Relaxed structures from a DFT study of Si on Ga's site at the I2 stacking fault on (0001) in GaN (P63mc)

They can include metastable forms and reference structures, such as a clean host or a free molecule. Learned potentials proposed many of the starting structures, and made any amorphous part.

A guest at one site (Ga119N120Si, charge +1), relaxed in r2SCAN:
240
Lattice="9.551 -5.5143 0 0 11.0286 0 -1.5918 -0.9191 25.9299" pbc="T T T"
Ga 4.776 -2.757 -0.002
Ga 7.96 -2.757 -0.002
Ga 0.001 0 -0.002
Ga 3.184 0 -0.001
Ga 6.368 0 -0.001
Ga 1.592 2.758 -0.001
Ga 4.776 2.758 -0.001
Ga 7.96 2.757 -0.002
Ga 0 5.515 -0.002
Ga 3.184 5.515 -0.001
Ga 6.368 5.515 -0.002
Ga 1.593 8.271 -0.002
N 4.776 -2.757 1.953
N 7.959 -2.757 1.953
N 0.001 0 1.952
N 3.184 0 1.953
N 6.368 0 1.953
N 1.592 2.757 1.953
N 4.777 2.758 1.954
N 7.96 2.757 1.953
N 0 5.515 1.953
N 3.184 5.515 1.953
N 6.368 5.515 1.953
N 1.593 8.271 1.953
Ga 6.368 -3.676 2.59
Ga 1.592 -0.919 2.589
Ga 4.776 -0.919 2.589
Ga 7.96 -0.918 2.591
Ga 0 1.838 2.589
Ga 3.184 1.838 2.59
Ga 6.369 1.838 2.591
Ga 1.592 4.596 2.589
Ga 4.776 4.596 2.591
Ga 7.96 4.596 2.589
Ga 0 7.352 2.59
Ga 3.185 7.352 2.591
N 6.367 -3.676 4.548
N 1.592 -0.919 4.547
N 4.776 -0.919 4.547
N 7.959 -0.918 4.548
N 0 1.839 4.547
N 3.185 1.839 4.547
N 6.369 1.839 4.549
N 1.592 4.595 4.547
N 4.777 4.596 4.548
N 7.96 4.596 4.547
N 0 7.352 4.548
N 3.185 7.352 4.548
Ga 4.775 -2.756 5.182
Ga 7.959 -2.756 5.18
Ga 0.001 0 5.179
Ga 3.184 0 5.179
Ga 6.367 0 5.182
Ga 1.592 2.758 5.179
Ga 4.777 2.758 5.18
Ga 7.961 2.759 5.182
Ga 0.001 5.513 5.182
Ga 3.183 5.513 5.182
Ga 6.369 5.515 5.182
Ga 1.592 8.271 5.18
N 4.774 -2.753 7.143
N 7.959 -2.756 7.14
N 0.002 0.001 7.14
N 3.183 0.001 7.14
N 6.364 0 7.143
N 1.592 2.756 7.141
N 4.777 2.758 7.14
N 7.962 2.761 7.144
N 0.003 5.511 7.143
N 3.182 5.511 7.143
N 6.372 5.515 7.143
N 1.592 8.271 7.14
Ga 6.366 -3.674 7.77
Ga 1.593 -0.921 7.766
Ga 4.771 -0.916 7.778
Ga 7.957 -0.918 7.77
Ga -0.001 1.839 7.766
Ga 3.186 1.839 7.766
Ga 6.37 1.84 7.77
Ga 1.593 4.589 7.778
Ga 4.779 4.596 7.77
Ga 7.965 4.599 7.777
Ga 0.001 7.35 7.77
Ga 3.184 7.35 7.77
N 6.362 -3.67 9.73
N 1.593 -0.923 9.732
N 7.952 -0.917 9.73
N -0.003 1.84 9.732
N 3.188 1.84 9.732
N 6.374 1.844 9.73
N 4.784 4.598 9.73
N 0.003 7.345 9.73
N 3.182 7.345 9.73
N 4.757 -0.908 9.751
N 1.593 4.574 9.751
N 7.979 4.606 9.751
Ga 4.768 -2.756 10.36
Ga 7.951 -2.752 10.356
Ga 0.02 0.012 10.359
Ga 3.165 0.012 10.359
Ga 6.363 0.007 10.36
Ga 1.593 2.735 10.359
Ga 4.785 2.762 10.356
Ga 7.968 2.758 10.36
Ga -0.003 5.507 10.36
Ga 3.188 5.507 10.36
Ga 6.373 5.521 10.36
Ga 1.592 8.262 10.356
N 7.956 -2.755 12.314
N 4.757 -2.741 12.319
N 6.344 0.009 12.319
N 4.78 2.76 12.314
N 7.979 2.774 12.319
N 0.005 5.49 12.319
N 3.18 5.49 12.319
N 6.392 5.523 12.319
N 1.593 8.267 12.314
N 0.136 0.078 12.374
N 3.049 0.078 12.374
N 1.593 2.601 12.374
Ga 7.971 -4.578 12.969
Ga 3.164 -1.837 12.969
Ga 6.36 -1.833 12.961
Si 1.593 0.919 12.963
Ga 4.765 0.936 12.969
Ga 7.96 0.919 12.96
Ga -0.009 3.658 12.969
Ga 3.194 3.658 12.969
Ga 6.376 3.681 12.961
Ga 1.593 6.424 12.961
Ga 4.776 6.434 12.96
Ga 0.021 9.192 12.969
N 1.593 0.919 14.746
N 7.963 -4.598 14.908
N 3.186 -1.834 14.908
N 6.37 -1.839 14.908
N 4.774 0.916 14.908
N 7.96 0.919 14.907
N 0.005 3.676 14.908
N 3.18 3.676 14.908
N 6.366 3.675 14.908
N 1.593 6.436 14.908
N 4.776 6.434 14.907
N -0.001 9.195 14.908
Ga 1.593 -0.926 15.539
Ga -0.006 1.842 15.539
Ga 3.191 1.842 15.539
Ga 6.366 -3.676 15.56
Ga 4.782 -0.922 15.562
Ga 7.958 -0.917 15.56
Ga 6.37 1.839 15.56
Ga 1.593 4.602 15.562
Ga 4.778 4.597 15.56
Ga 7.954 4.592 15.562
Ga 0 7.351 15.56
Ga 3.185 7.351 15.56
N 6.37 -3.677 17.502
N 1.593 -0.906 17.477
N 4.777 -0.92 17.502
N 7.962 -0.92 17.502
N 0.012 1.832 17.477
N 3.174 1.832 17.477
N 6.366 1.837 17.502
N 1.593 4.597 17.502
N 4.775 4.594 17.502
N 7.959 4.595 17.502
N 0.001 7.355 17.502
N 3.184 7.355 17.502
Ga 7.963 -4.596 18.146
Ga 3.184 -1.835 18.146
Ga 4.773 0.919 18.146
Ga 0.003 3.674 18.146
Ga 3.182 3.674 18.146
Ga 0.002 9.193 18.146
Ga 6.369 -1.839 18.153
Ga 1.593 0.919 18.154
Ga 7.96 0.919 18.153
Ga 6.367 3.676 18.153
Ga 1.593 6.435 18.153
Ga 4.776 6.434 18.153
N 7.963 -4.593 20.091
N 3.182 -1.836 20.091
N 6.368 -1.838 20.097
N 1.593 0.919 20.094
N 4.773 0.921 20.091
N 7.96 0.919 20.097
N 0.001 3.673 20.091
N 3.184 3.673 20.091
N 6.369 3.677 20.097
N 1.593 6.433 20.097
N 4.776 6.434 20.097
N 0.004 9.192 20.091
Ga 6.369 -3.676 20.743
Ga 1.593 -0.919 20.746
Ga 4.775 -0.918 20.742
Ga 7.961 -0.92 20.743
Ga 0.001 1.838 20.745
Ga 3.185 1.838 20.746
Ga 6.367 1.838 20.743
Ga 1.593 4.594 20.742
Ga 4.775 4.595 20.743
Ga 7.961 4.596 20.742
Ga 0.001 7.354 20.743
Ga 3.184 7.354 20.743
N 6.369 -3.676 22.691
N 1.593 -0.918 22.692
N 4.776 -0.918 22.69
N 7.961 -0.919 22.691
N 0.001 1.838 22.692
N 3.184 1.838 22.692
N 6.367 1.838 22.691
N 1.593 4.595 22.69
N 4.775 4.595 22.691
N 7.96 4.596 22.69
N 0.001 7.353 22.691
N 3.184 7.354 22.691
Ga 7.96 -4.595 23.337
Ga 3.185 -1.838 23.337
Ga 6.368 -1.838 23.335
Ga 1.593 0.919 23.338
Ga 4.776 0.919 23.337
Ga 7.96 0.919 23.336
Ga 0.001 3.677 23.337
Ga 3.184 3.677 23.337
Ga 6.368 3.676 23.335
Ga 1.593 6.434 23.335
Ga 4.776 6.434 23.336
Ga 0 9.191 23.337
N 7.96 -4.595 25.287
N 3.184 -1.838 25.288
N 6.368 -1.838 25.287
N 1.593 0.919 25.288
N 4.776 0.919 25.288
N 7.96 0.919 25.287
N 0.001 3.677 25.288
N 3.184 3.676 25.288
N 6.368 3.677 25.287
N 1.593 6.433 25.287
N 4.776 6.434 25.287
N 0.001 9.191 25.288

A guest at one site (Ga119N120Si, charge +1), relaxed in r2SCAN:
240
Lattice="9.551 -5.5143 0 0 11.0286 0 -1.5918 -0.9191 25.9299" pbc="T T T"
Ga 4.776 -2.757 -0.001
Ga 7.959 -2.757 -0.002
Ga 3.184 0 -0.002
Ga 6.367 0 -0.001
Ga 1.592 2.757 -0.002
Ga 4.776 2.757 0
Ga 7.959 2.756 -0.003
Ga 0 5.514 0
Ga 3.184 5.514 -0.001
Ga 6.367 5.514 -0.003
Ga 1.592 8.271 -0.002
N 4.776 -2.757 1.958
N 7.958 -2.757 1.955
N 0 0 1.955
N 3.184 0 1.955
N 6.367 0 1.957
N 1.593 2.757 1.955
N 4.776 2.757 1.958
N 7.959 2.756 1.955
N 0 5.514 1.958
N 3.184 5.514 1.957
N 6.367 5.515 1.955
N 1.592 8.27 1.955
Ga 6.368 -3.677 2.591
Ga 1.593 -0.92 2.585
Ga 4.775 -0.919 2.591
Ga 7.959 -0.92 2.591
Ga 0 1.84 2.585
Ga 3.183 1.838 2.591
Ga 6.368 1.838 2.591
Ga 1.592 4.594 2.591
Ga 4.776 4.596 2.591
Ga 7.958 4.594 2.585
Ga 0 7.353 2.591
Ga 3.183 7.352 2.591
N 1.593 -0.92 4.545
N 0 1.84 4.545
N 7.958 4.594 4.545
N 6.369 -3.677 4.554
N 4.774 -0.918 4.552
N 7.959 -0.921 4.552
N 3.182 1.837 4.554
N 6.37 1.839 4.552
N 1.592 4.593 4.552
N 4.777 4.597 4.552
N 0 7.354 4.554
N 3.182 7.353 4.552
Ga 4.775 -2.757 5.179
Ga 7.962 -2.759 5.183
Ga 0 0 5.159
Ga 3.181 -0.002 5.183
Ga 6.367 0 5.182
Ga 1.589 2.755 5.183
Ga 4.776 2.757 5.179
Ga 7.959 2.76 5.183
Ga 0 5.514 5.179
Ga 3.184 5.514 5.182
Ga 6.37 5.513 5.183
Ga 1.592 8.274 5.183
N 4.776 -2.758 7.139
N 0 0 7.117
N 6.367 0 7.144
N 4.775 2.756 7.139
N 0 5.515 7.139
N 3.184 5.514 7.144
N 7.968 -2.765 7.153
N 3.173 -0.004 7.153
N 1.583 2.749 7.153
N 7.961 2.768 7.153
N 6.378 5.51 7.153
N 1.59 8.283 7.153
Ga 6.365 -3.675 7.771
Ga 1.574 -0.909 7.765
Ga 4.773 -0.92 7.771
Ga 7.961 -0.921 7.771
Ga 0 1.817 7.765
Ga 3.186 1.839 7.771
Ga 6.368 1.84 7.771
Ga 1.59 4.594 7.771
Ga 4.778 4.594 7.771
Ga 7.977 4.605 7.765
Ga 0 7.349 7.771
Ga 3.183 7.355 7.771
N 6.364 -3.674 9.727
N 4.752 -0.913 9.728
N 7.966 -0.943 9.728
N 3.187 1.84 9.727
N 6.384 1.856 9.728
N 1.585 4.572 9.728
N 4.799 4.601 9.728
N 0 7.348 9.727
N 3.167 7.37 9.728
N 1.457 -0.841 9.776
N 0 1.682 9.776
N 8.094 4.673 9.776
Ga 4.769 -2.753 10.37
Ga 7.951 -2.774 10.373
Si 0 0 10.363
Ga 3.173 0.015 10.373
Ga 6.367 0 10.363
Ga 1.6 2.74 10.373
Ga 4.782 2.761 10.37
Ga 7.978 2.758 10.373
Ga 0 5.506 10.37
Ga 3.184 5.514 10.363
Ga 6.378 5.53 10.373
Ga 1.573 8.273 10.373
N 0 0 12.148
N 4.778 -2.759 12.317
N 7.965 -2.758 12.313
N 3.181 -0.005 12.313
N 6.367 0 12.311
N 1.586 2.757 12.313
N 4.773 2.755 12.317
N 7.957 2.762 12.313
N 0 5.517 12.317
N 3.184 5.514 12.311
N 6.37 5.51 12.313
N 1.594 8.276 12.313
Ga 7.953 -4.592 12.94
Ga 1.598 0.923 12.94
Ga 0 9.183 12.94
Ga 3.19 -1.842 12.968
Ga 6.368 -1.836 12.964
Ga 4.777 0.918 12.964
Ga 7.957 0.918 12.964
Ga 0 3.683 12.968
Ga 3.183 3.678 12.964
Ga 6.361 3.673 12.968
Ga 1.594 6.432 12.964
Ga 4.774 6.432 12.964
N 7.972 -4.603 14.881
N 3.186 -1.839 14.91
N 6.371 -1.839 14.908
N 1.579 0.912 14.881
N 4.773 0.916 14.908
N 7.958 0.923 14.908
N 0 3.678 14.91
N 3.18 3.675 14.908
N 6.365 3.675 14.91
N 1.593 6.437 14.908
N 4.778 6.43 14.908
N 0 9.205 14.881
Ga 6.373 -3.68 15.551
Ga 1.593 -0.92 15.554
Ga 4.778 -0.921 15.562
Ga 7.96 -0.916 15.562
Ga 0 1.84 15.554
Ga 3.178 1.835 15.551
Ga 6.364 1.837 15.562
Ga 1.591 4.598 15.562
Ga 4.773 4.593 15.562
Ga 7.957 4.594 15.554
Ga 0 7.359 15.551
Ga 3.187 7.351 15.562
N 6.372 -3.679 17.497
N 1.591 -0.919 17.498
N 4.776 -0.92 17.506
N 7.96 -0.918 17.506
N 0 1.837 17.498
N 3.179 1.835 17.497
N 6.366 1.838 17.506
N 1.591 4.596 17.506
N 4.775 4.594 17.506
N 7.96 4.595 17.498
N 0 7.357 17.497
N 3.185 7.352 17.506
Ga 7.961 -4.596 18.151
Ga 3.183 -1.838 18.151
Ga 6.369 -1.84 18.151
Ga 1.59 0.918 18.151
Ga 4.773 0.918 18.151
Ga 7.96 0.921 18.151
Ga 0 3.676 18.151
Ga 3.182 3.674 18.151
Ga 6.368 3.676 18.151
Ga 1.591 6.435 18.151
Ga 4.778 6.433 18.151
Ga 0 9.192 18.151
N 7.96 -4.596 20.099
N 3.183 -1.838 20.099
N 6.367 -1.839 20.099
N 1.591 0.919 20.099
N 4.775 0.919 20.099
N 7.96 0.919 20.099
N 0 3.675 20.099
N 3.183 3.675 20.099
N 6.368 3.676 20.099
N 1.591 6.434 20.099
N 4.776 6.433 20.099
N 0 9.191 20.099
Ga 6.368 -3.677 20.745
Ga 1.592 -0.919 20.745
Ga 4.775 -0.919 20.743
Ga 7.959 -0.919 20.743
Ga 0 1.838 20.745
Ga 3.183 1.838 20.745
Ga 6.367 1.838 20.743
Ga 1.592 4.595 20.743
Ga 4.775 4.595 20.743
Ga 7.959 4.595 20.745
Ga 0 7.353 20.745
Ga 3.184 7.352 20.743
N 6.368 -3.676 22.696
N 1.592 -0.919 22.696
N 4.776 -0.919 22.695
N 7.959 -0.919 22.695
N 0 1.838 22.696
N 3.183 1.838 22.696
N 6.367 1.838 22.695
N 1.592 4.595 22.695
N 4.775 4.595 22.695
N 7.959 4.595 22.696
N 0 7.352 22.696
N 3.184 7.352 22.695
Ga 7.959 -4.595 23.337
Ga 3.184 -1.839 23.337
Ga 6.367 -1.838 23.336
Ga 1.592 0.919 23.337
Ga 4.775 0.919 23.336
Ga 7.959 0.919 23.336
Ga 0 3.676 23.337
Ga 3.183 3.676 23.336
Ga 6.367 3.676 23.336
Ga 1.592 6.433 23.336
Ga 4.775 6.433 23.336
Ga 0 9.19 23.337
N 7.959 -4.595 25.291
N 3.184 -1.839 25.291
N 6.367 -1.838 25.291
N 1.592 0.919 25.291
N 4.775 0.919 25.291
N 7.959 0.918 25.291
N 0 3.676 25.291
N 3.183 3.676 25.291
N 6.367 3.676 25.291
N 1.592 6.433 25.291
N 4.775 6.433 25.291
N 0 9.19 25.291
Ga -1.592 -0.919 25.927

A guest at one site (Ga119N120Si, charge +1), relaxed in r2SCAN:
240
Lattice="9.551 -5.5143 0 0 11.0286 0 -1.5918 -0.9191 25.9299" pbc="T T T"
Ga 4.776 -2.757 -0.003
Ga 7.96 -2.757 -0.002
Ga 0.001 0 -0.003
Ga 3.185 0 -0.001
Ga 6.368 0 -0.001
Ga 1.592 2.758 -0.001
Ga 4.776 2.757 0
Ga 7.96 2.758 -0.001
Ga 0.001 5.514 -0.003
Ga 3.184 5.514 -0.001
Ga 6.368 5.514 -0.001
Ga 1.592 8.271 -0.002
N 4.776 -2.757 1.949
N 7.96 -2.757 1.949
N 0.001 0 1.949
N 3.184 0 1.95
N 6.368 0 1.95
N 1.593 2.757 1.95
N 7.96 2.757 1.95
N 0.001 5.514 1.949
N 3.184 5.514 1.95
N 6.368 5.514 1.95
N 1.592 8.271 1.949
N 4.776 2.757 1.95
Ga 6.368 -3.676 2.591
Ga 1.592 -0.919 2.59
Ga 4.776 -0.919 2.591
Ga 7.96 -0.919 2.59
Ga 0.001 1.838 2.59
Ga 3.184 1.838 2.591
Ga 6.368 1.838 2.591
Ga 1.592 4.595 2.591
Ga 4.776 4.595 2.591
Ga 7.96 4.595 2.59
Ga 0.001 7.352 2.591
Ga 3.184 7.352 2.59
N 6.368 -3.676 4.545
N 1.593 -0.919 4.544
N 4.776 -0.919 4.545
N 7.96 -0.919 4.544
N 0.001 1.838 4.544
N 3.184 1.838 4.545
N 6.368 1.838 4.545
N 1.592 4.595 4.545
N 4.776 4.595 4.545
N 7.96 4.595 4.544
N 0.001 7.352 4.545
N 3.184 7.352 4.544
Ga 4.776 -2.757 5.182
Ga 7.96 -2.757 5.182
Ga 0.001 0 5.181
Ga 3.184 0 5.182
Ga 6.368 0 5.181
Ga 1.592 2.757 5.182
Ga 4.776 2.757 5.182
Ga 7.96 2.758 5.182
Ga 0 5.514 5.182
Ga 3.184 5.514 5.181
Ga 6.368 5.514 5.182
Ga 1.593 8.271 5.182
N 4.775 -2.758 7.139
N 7.96 -2.756 7.139
N 0.002 0.001 7.138
N 3.184 0 7.14
N 6.367 0 7.138
N 1.592 2.757 7.14
N 4.776 2.757 7.14
N 7.96 2.758 7.139
N 0 5.513 7.139
N 3.184 5.513 7.138
N 6.369 5.513 7.139
N 1.594 8.271 7.139
Ga 6.368 -3.676 7.77
Ga 1.592 -0.92 7.772
Ga 4.776 -0.92 7.772
Ga 7.958 -0.918 7.774
Ga 0 1.838 7.772
Ga 3.184 1.838 7.771
Ga 6.368 1.838 7.772
Ga 1.592 4.596 7.772
Ga 4.776 4.596 7.772
Ga 7.962 4.597 7.774
Ga 3.184 7.35 7.774
Ga 0.001 7.352 7.77
N 6.368 -3.676 9.728
N 1.593 -0.921 9.734
N 4.776 -0.921 9.734
N 7.953 -0.915 9.736
N 0 1.839 9.734
N 3.184 1.838 9.734
N 6.369 1.839 9.734
N 1.591 4.595 9.734
N 4.778 4.595 9.734
N 7.966 4.599 9.736
N 3.184 7.345 9.736
N 0.001 7.352 9.728
Ga 4.776 -2.761 10.359
Ga 7.956 -2.755 10.359
Ga 0.007 0.003 10.368
Ga 3.184 -0.002 10.357
Ga 6.362 0.003 10.368
Ga 1.591 2.758 10.357
Ga 4.778 2.758 10.357
Ga 7.963 2.759 10.359
Ga -0.003 5.516 10.359
Ga 3.184 5.507 10.368
Ga 6.371 5.516 10.359
Ga 1.592 8.267 10.359
N 4.775 -2.765 12.321
N 7.953 -2.752 12.321
N 0.019 0.011 12.344
N 3.184 -0.004 12.326
N 6.349 0.011 12.344
N 1.589 2.759 12.326
N 4.779 2.759 12.326
N 7.966 2.762 12.321
N -0.007 5.517 12.321
N 3.184 5.493 12.344
N 6.376 5.517 12.321
N 1.594 8.263 12.321
Ga 3.184 -1.849 12.95
Ga -0.009 3.682 12.95
Ga 6.377 3.682 12.95
Ga 7.965 -4.588 12.956
Ga 6.359 -1.838 12.956
Ga 1.612 0.93 12.956
Ga 4.757 0.93 12.956
Ga 7.955 0.926 12.956
Ga 3.184 3.654 12.956
Ga 1.589 6.426 12.956
Ga 4.78 6.426 12.956
Ga 0.009 9.191 12.956
N 7.984 -4.586 14.915
N 3.184 -1.845 14.908
N 6.348 -1.822 14.915
N 7.935 0.928 14.915
N -0.005 3.68 14.908
N 6.374 3.68 14.908
N 1.596 6.407 14.915
N 4.772 6.407 14.915
N 0.021 9.207 14.915
N 1.727 0.997 14.97
N 4.641 0.997 14.97
N 3.184 3.52 14.97
Ga 6.368 -3.676 15.556
Ga 1.615 -0.92 15.566
Ga 4.753 -0.92 15.566
Ga 7.95 -0.913 15.558
Si 3.184 1.838 15.561
Ga 0.011 1.859 15.566
Ga 6.357 1.858 15.566
Ga 1.58 4.576 15.566
Ga 4.788 4.576 15.566
Ga 7.97 4.601 15.558
Ga 3.184 7.341 15.558
Ga 0 7.352 15.556
N 3.184 1.838 17.344
N 6.368 -3.676 17.502
N 1.596 -0.918 17.504
N 4.772 -0.918 17.504
N 7.958 -0.918 17.503
N 0.003 1.841 17.504
N 6.365 1.841 17.504
N 1.591 4.591 17.503
N 4.777 4.591 17.504
N 7.961 4.596 17.503
N 0 7.352 17.502
N 3.184 7.351 17.503
Ga 1.586 0.915 18.131
Ga 4.782 0.915 18.131
Ga 3.184 3.684 18.131
Ga 7.958 -4.596 18.152
Ga 3.184 -1.845 18.157
Ga 6.369 -1.839 18.152
Ga 7.961 0.919 18.152
Ga -0.005 3.679 18.157
Ga 6.373 3.679 18.157
Ga 1.592 6.435 18.152
Ga 4.776 6.435 18.152
Ga -0.001 9.189 18.152
N 7.962 -4.594 20.095
N 3.184 -1.84 20.096
N 6.366 -1.837 20.095
N 1.603 0.925 20.07
N 4.765 0.925 20.07
N 7.958 0.92 20.095
N -0.001 3.677 20.096
N 3.184 3.664 20.07
N 6.369 3.677 20.096
N 1.593 6.431 20.095
N 4.776 6.431 20.095
N 0.002 9.192 20.095
Ga 6.368 -3.676 20.745
Ga 1.594 -0.917 20.739
Ga 4.774 -0.917 20.739
Ga 7.958 -0.918 20.746
Ga 0.003 1.839 20.739
Ga 3.184 1.838 20.747
Ga 6.365 1.839 20.739
Ga 1.593 4.593 20.739
Ga 4.775 4.593 20.739
Ga 7.961 4.596 20.746
Ga 0.001 7.352 20.745
Ga 3.184 7.35 20.746
N 6.368 -3.676 22.689
N 1.592 -0.916 22.684
N 4.776 -0.916 22.684
N 7.96 -0.919 22.69
N 0.003 1.837 22.684
N 3.184 1.838 22.687
N 6.365 1.837 22.684
N 1.595 4.594 22.684
N 4.773 4.594 22.684
N 7.959 4.595 22.69
N 0.001 7.352 22.689
N 3.184 7.353 22.69
Ga 7.961 -4.595 23.336
Ga 3.184 -1.836 23.334
Ga 6.367 -1.837 23.336
Ga 1.592 0.919 23.338
Ga 4.776 0.919 23.338
Ga 7.959 0.919 23.336
Ga 0.002 3.675 23.334
Ga 3.184 3.676 23.338
Ga 6.367 3.676 23.334
Ga 1.593 6.432 23.336
Ga 4.776 6.432 23.336
Ga 0.001 9.191 23.336
N 7.961 -4.595 25.283
N 3.184 -1.837 25.282
N 6.367 -1.838 25.283
N 1.593 0.919 25.284
N 4.776 0.919 25.284
N 7.959 0.92 25.283
N 0.001 3.676 25.282
N 3.184 3.676 25.284
N 6.368 3.676 25.282
N 1.592 6.433 25.283
N 4.776 6.433 25.283
N 0.001 9.191 25.283
